Relaxed structures from a DFT study of the aqueous cleavage of the Si-F bond of Si(SiH3)3-F (a cluster model of silicon after a halogen's etch) by water (helped by HF); 3 further explicit waters

They can include metastable forms and fragments. Learned potentials proposed many of the starting structures.

The reactants' complex (2 F, 18 H, 4 O and 4 Si atoms, singlet), relaxed in B3LYP-D4 in a continuum of water:
28
pbc="F F F"
Si -0.174 -2.822 1.474
Si 1.379 -1.052 1.463
Si 0.936 0.646 3.032
Si 1.909 -0.26 -0.692
F 2.805 -1.753 1.985
O -1.042 0.072 0.626
F -0.83 2.884 -2.624
O -1.815 -0.98 -1.783
O -0.784 0.679 -3.574
O -0.96 2.713 0.103
H -1.383 -2.473 2.264
H -0.597 -3.163 0.091
H 0.449 -4.03 2.082
H 0.929 1.982 2.382
H 1.993 0.649 4.081
H -0.376 0.434 3.695
H 1.369 -1.163 -1.742
H 1.383 1.106 -0.925
H 3.39 -0.224 -0.834
H -1.766 -0.038 1.262
H -1.01 1.05 0.442
H -1.555 -0.629 -0.894
H -1.426 -1.868 -1.821
H -1.144 0.018 -2.908
H 0.129 0.405 -3.754
H -0.796 1.933 -3.03
H -0.88 2.822 -0.869
H -0.132 3.064 0.466

The products' complex (2 F, 18 H, 4 O and 4 Si atoms, singlet), relaxed in B3LYP-D4 in a continuum of water:
28
pbc="F F F"
Si 1.032 -2.749 -1.143
Si 1.155 -0.451 -0.675
Si 1.242 -0.091 1.652
Si 3.086 0.455 -1.671
F -0.078 2.789 -1.563
O -2.319 1.912 1.623
F -0.726 3.664 0.448
O -0.232 0.262 -1.317
O -2.375 -2.229 1.286
O -2.459 -0.008 -0.034
H 2.213 -3.427 -0.547
H -0.2 -3.349 -0.564
H 1.029 -2.991 -2.61
H 0.091 -0.73 2.344
H 2.499 -0.67 2.198
H 1.219 1.365 1.954
H 3.255 1.889 -1.314
H 4.272 -0.298 -1.182
H 3.021 0.339 -3.152
H -1.742 2.608 1.214
H -3.177 2.339 1.775
H -0.407 3.253 -0.527
H -0.186 1.259 -1.458
H -1.601 0.065 -0.58
H -2.045 -2.947 0.721
H -1.708 -2.143 1.987
H -2.42 -0.888 0.484
H -2.437 0.771 0.652

An intermediate (2 F, 18 H, 4 O and 4 Si atoms, singlet), relaxed in B3LYP-D4 in a continuum of water:
28
pbc="F F F"
Si 2.196 1.551 0.84
Si 1.054 0.52 -0.933
Si -1.204 1.048 -1.283
Si 1.811 -1.62 -1.538
F 1.735 1.432 -2.263
O -1.466 0.638 2.619
F 4.06 1.718 -3.15
O 0.177 -0.706 0.863
O -3.48 -0.983 1.539
O -1.644 -2.645 0.36
H 3.011 2.694 0.346
H 3.106 0.581 1.504
H 1.242 2.063 1.859
H -1.77 1.731 -0.091
H -1.994 -0.185 -1.535
H -1.361 1.952 -2.455
H 2.723 -2.162 -0.497
H 0.672 -2.561 -1.694
H 2.552 -1.564 -2.827
H -1.529 1.587 2.424
H -1.302 0.584 3.574
H 3.177 1.598 -2.798
H -0.325 -0.192 1.539
H -0.429 -1.463 0.639
H -3.974 -0.455 0.893
H -2.84 -0.354 1.943
H -2.395 -2.107 0.716
H -1.803 -2.701 -0.595

An intermediate (2 F, 18 H, 4 O and 4 Si atoms, singlet), relaxed in B3LYP-D4 in a continuum of water:
28
pbc="F F F"
Si 0.297 -0.161 -2.025
Si -1.734 -0.854 -1.085
Si -3.16 0.828 -0.293
Si -1.678 -2.82 0.189
F -2.581 -1.379 -2.468
O 3.537 0.235 0.73
F -0.618 -0.157 0.736
O 0.178 2.208 1.315
O 2.419 2.428 0.269
O 1.553 -1.185 1.795
H 1.442 -0.91 -1.443
H 0.533 1.289 -1.788
H 0.329 -0.377 -3.501
H -2.463 2.142 -0.241
H -3.641 0.517 1.08
H -4.362 0.997 -1.16
H -2.372 -3.948 -0.496
H -2.341 -2.623 1.506
H -0.278 -3.253 0.446
H 3.817 -0.195 -0.094
H 1.573 -2.127 1.57
H 2.304 2.532 -0.692
H -0.455 2.845 0.949
H 2.907 1.503 0.429
H 1.439 2.356 0.699
H 2.819 -0.352 1.109
H -0.179 1.299 1.079
H 0.714 -0.841 1.387
